Relaxed crystal structures

Be4TaN4 (P63/mmc), relaxed in r2SCAN:
{"group": "P6_3/mmc", "cell": {"a": 2.899, "c": 19.603}, "sites": [["Ta", "2b", 0, 0, 0.25], ["Be", "4f", "2/3", "1/3", 0.035], ["Be", "4f", "1/3", "2/3", 0.1364], ["N", "4f", "1/3", "2/3", 0.0548], ["N", "4f", "2/3", "1/3", 0.1792]]}

ScTi4N4 (C2/m), relaxed in r2SCAN:
{"group": "C2/m", "cell": {"a": 10.096, "b": 3.031, "c": 7.415, "beta": 120.25}, "sites": [["Sc", "2a", 0, 0, 0], ["Ti", "4i", 0.2059, 0, 0.8047], ["Ti", "4i", 0.3936, 0, 0.6087], ["N", "4i", 0.206, 0, 0.3073], ["N", "4i", 0.3976, 0, 0.1066]]}

ScTi4N4 (C2/m), relaxed in PBEsol:
{"group": "C2/m", "cell": {"a": 10.03, "b": 3.01, "c": 7.367, "beta": 120.21}, "sites": [["Sc", "2a", 0, 0, 0], ["Ti", "4i", 0.207, 0, 0.8063], ["Ti", "4i", 0.3934, 0, 0.6094], ["N", "4i", 0.2062, 0, 0.3075], ["N", "4i", 0.3976, 0, 0.1072]]}

ScHf4N4 (C2/m), relaxed in r2SCAN:
{"group": "C2/m", "cell": {"a": 10.64, "b": 3.193, "c": 7.832, "beta": 120.14}, "sites": [["Sc", "2a", 0, 0, 0], ["Hf", "4i", 0.2047, 0, 0.8015], ["Hf", "4i", 0.3992, 0, 0.6081], ["N", "4i", 0.1999, 0, 0.2997], ["N", "4i", 0.3974, 0, 0.0969]]}

ScTi4N4 (C2/c), relaxed in r2SCAN:
{"group": "C2/c", "cell": {"a": 5.276, "b": 15.073, "c": 5.269, "beta": 110.35}, "sites": [["Sc", "4c", 0.25, 0.25, 0], ["Ti", "8f", 0.2699, 0.0513, -0.0084], ["Ti", "8f", 0.2542, 0.8495, 0.0132], ["N", "4e", 0, 0.25, 0.25], ["N", "4e", 0, 0.4506, 0.25], ["N", "4e", 0, 0.6447, 0.25], ["N", "4e", 0, 0.8554, 0.25]]}

ScTi4N4 (C2/m), relaxed in r2SCAN:
{"group": "C2/m", "cell": {"a": 5.264, "b": 15.088, "c": 5.277, "beta": 110.3}, "sites": [["Sc", "4i", 0.7553, 0, 0.2459], ["Ti", "8j", 0.741, 0.8015, 0.2705], ["Ti", "8j", 0.7626, 0.5995, 0.2546], ["N", "2a", 0, 0, 0], ["N", "4g", 0, 0.3944, 0], ["N", "4h", 0, 0.2992, 0.5], ["N", "4h", 0, 0.1052, 0.5], ["N", "2d", 0, 0.5, 0.5]]}

HfTi4N4 (C2/c), relaxed in r2SCAN:
{"group": "C2/c", "cell": {"a": 5.306, "b": 15.117, "c": 5.293, "beta": 110.42}, "sites": [["Hf", "4c", 0.25, 0.25, 0], ["Ti", "8f", 0.2696, 0.0508, -0.0078], ["Ti", "8f", 0.251, 0.8527, 0.0098], ["N", "4e", 0, 0.2503, 0.25], ["N", "4e", 0, 0.4511, 0.25], ["N", "4e", 0, 0.6456, 0.25], ["N", "4e", 0, 0.8552, 0.25]]}

CuSc2Ti8N8 (C2), relaxed in r2SCAN:
{"group": "C2", "cell": {"a": 5.394, "b": 15.411, "c": 5.327, "beta": 110.13}, "sites": [["Cu", "2a", 0, 0.0458, 0], ["Sc", "4c", 0.2496, 0.2495, 0.7516], ["Ti", "4c", 0.2808, 0.0543, 0.7379], ["Ti", "4c", 0.7145, 0.9423, 0.7492], ["Ti", "4c", 0.2511, 0.8484, 0.7663], ["Ti", "4c", 0.7419, 0.1558, 0.7291], ["N", "2a", 0, 0.2529, 0], ["N", "2a", 0, 0.4496, 0], ["N", "2a", 0, 0.6458, 0], ["N", "2a", 0, 0.8523, 0], ["N", "2b", 0, 0.7531, 0.5], ["N", "2b", 0, 0.5494, 0.5], ["N", "2b", 0, 0.3509, 0.5], ["N", "2b", 0, 0.1467, 0.5]]}

ScTi4N4 (P-3m1), relaxed in r2SCAN:
{"group": "P-3m1", "cell": {"a": 3.032, "c": 12.201}, "sites": [["Sc", "1a", 0, 0, 0], ["Ti", "2d", "1/3", "2/3", 0.2092], ["Ti", "2d", "2/3", "1/3", 0.4013], ["N", "2d", "2/3", "1/3", 0.1088], ["N", "2c", 0, 0, 0.3085]]}

Ti5N4 (P-3m1), relaxed in r2SCAN:
{"group": "P-3m1", "cell": {"a": 2.996, "c": 12.055}, "sites": [["Ti", "1a", 0, 0, 0], ["Ti", "2d", "1/3", "2/3", 0.2031], ["Ti", "2d", "2/3", "1/3", 0.4005], ["N", "2d", "2/3", "1/3", 0.1007], ["N", "2c", 0, 0, 0.3053]]}

Ti5N4 (C2/c), relaxed in r2SCAN:
{"group": "C2/c", "cell": {"a": 5.202, "b": 14.895, "c": 5.198, "beta": 110.39}, "sites": [["Ti", "4c", 0.25, 0.25, 0], ["Ti", "8f", 0.2672, 0.0529, -0.0072], ["Ti", "8f", 0.2519, 0.8487, 0.0097], ["N", "4e", 0, 0.2499, 0.25], ["N", "4e", 0, 0.4507, 0.25], ["N", "4e", 0, 0.6496, 0.25], ["N", "4e", 0, 0.8509, 0.25]]}

ScTi4N4 (P2/c), relaxed in r2SCAN:
{"group": "P2/c", "cell": {"a": 12.515, "b": 6.041, "c": 5.259, "beta": 98.99}, "sites": [["Sc", "2f", 0.5, 0.1257, 0.75], ["Sc", "2f", 0.5, 0.6241, 0.75], ["Ti", "4g", 0.0901, 0.1338, 0.9614], ["Ti", "4g", 0.0988, 0.6156, 0.9355], ["Ti", "4g", 0.2993, 0.1336, 0.3312], ["Ti", "4g", 0.2948, 0.6144, 0.357], ["N", "2e", 0, 0.122, 0.25], ["N", "2e", 0, 0.6253, 0.25], ["N", "4g", 0.1963, 0.3734, 0.1452], ["N", "4g", 0.3897, 0.877, 0.5426], ["N", "4g", 0.3908, 0.3728, 0.542]]}
